Relaxed point defects in YZr3N4 (R-3m)

Each is one defect in a periodic cell, named by the atoms that it adds and removes. Nearby atoms may have rearranged, and its site needn't be the most stable one. Unless it was free, the lattice is the bulk crystal's, which may come from another functional.

One N vacancy (N35Y9Zr27), relaxed in r2SCAN:
71
Lattice="9.8565 0 0 -4.9283 -8.536 0 13.1421 7.5876 -10.7708" pbc="T T T"
Y 13.143 1.898 -10.767
Y 16.434 1.894 -10.763
Y 14.785 4.749 -10.763
Y 18.071 4.743 -10.751
Y 8.215 -0.948 -10.741
N 6.563 -1.902 -9.296
N 9.865 -1.903 -9.304
N 13.146 -1.894 -9.292
N 14.783 0.95 -9.297
N 8.212 0.959 -9.304
N 11.505 0.952 -9.3
N 9.861 3.796 -9.292
N 13.142 3.791 -9.297
N 16.424 3.792 -9.294
Zr 4.954 -2.831 -8.002
Zr 11.474 -2.827 -8.004
Zr 9.902 0.026 -8.028
Zr 13.139 -0.019 -8.005
Zr 16.385 0.025 -8.027
Zr 8.217 2.814 -8.004
Zr 11.481 2.852 -8.005
Zr 14.802 2.855 -8.003
Zr 13.142 5.641 -8.027
N 3.286 -3.793 -6.705
N 6.566 -3.806 -6.704
N 9.861 -3.806 -6.703
N 4.915 -0.947 -6.704
N 11.512 -0.948 -6.701
N 6.562 1.907 -6.703
N 9.863 1.907 -6.701
N 13.144 1.898 -6.697
Zr 8.212 -4.715 -5.39
Zr 13.142 -1.881 -5.395
Zr 4.951 0.933 -5.39
Zr 11.476 0.935 -5.397
Zr 9.87 3.786 -5.395
Zr 16.413 3.785 -5.393
Zr 6.535 -1.918 -5.34
Zr 9.89 -1.919 -5.348
Zr 8.212 0.988 -5.348
N 4.912 -2.855 -4.061
N 8.214 -2.861 -4.053
N 11.513 -2.851 -4.063
N 6.558 0.008 -4.053
N 9.87 0.007 -4.054
N 13.14 0.003 -4.066
N 11.501 2.842 -4.066
N 14.782 2.844 -4.069
N 8.215 2.86 -4.063
Zr 3.286 -3.793 -2.755
Zr 6.586 -3.783 -2.765
Zr 9.842 -3.784 -2.771
Zr 4.946 -0.941 -2.765
Zr 8.212 -0.95 -2.805
Zr 11.485 -0.94 -2.762
Zr 6.572 1.879 -2.771
Zr 9.857 1.88 -2.762
Zr 13.144 1.898 -2.774
N 1.649 -4.738 -1.488
N 4.92 -4.736 -1.488
N 8.216 -4.747 -1.478
N 3.287 -1.907 -1.488
N 6.565 -1.9 -1.474
N 9.861 -1.898 -1.478
N 4.925 0.953 -1.478
N 8.215 0.953 -1.478
N 11.504 0.951 -1.481
Y 6.564 -5.693 -0.003
Y 8.212 -2.839 -0.004
Y 3.28 -0.005 -0.003
Y 6.576 -0.004 -0.004
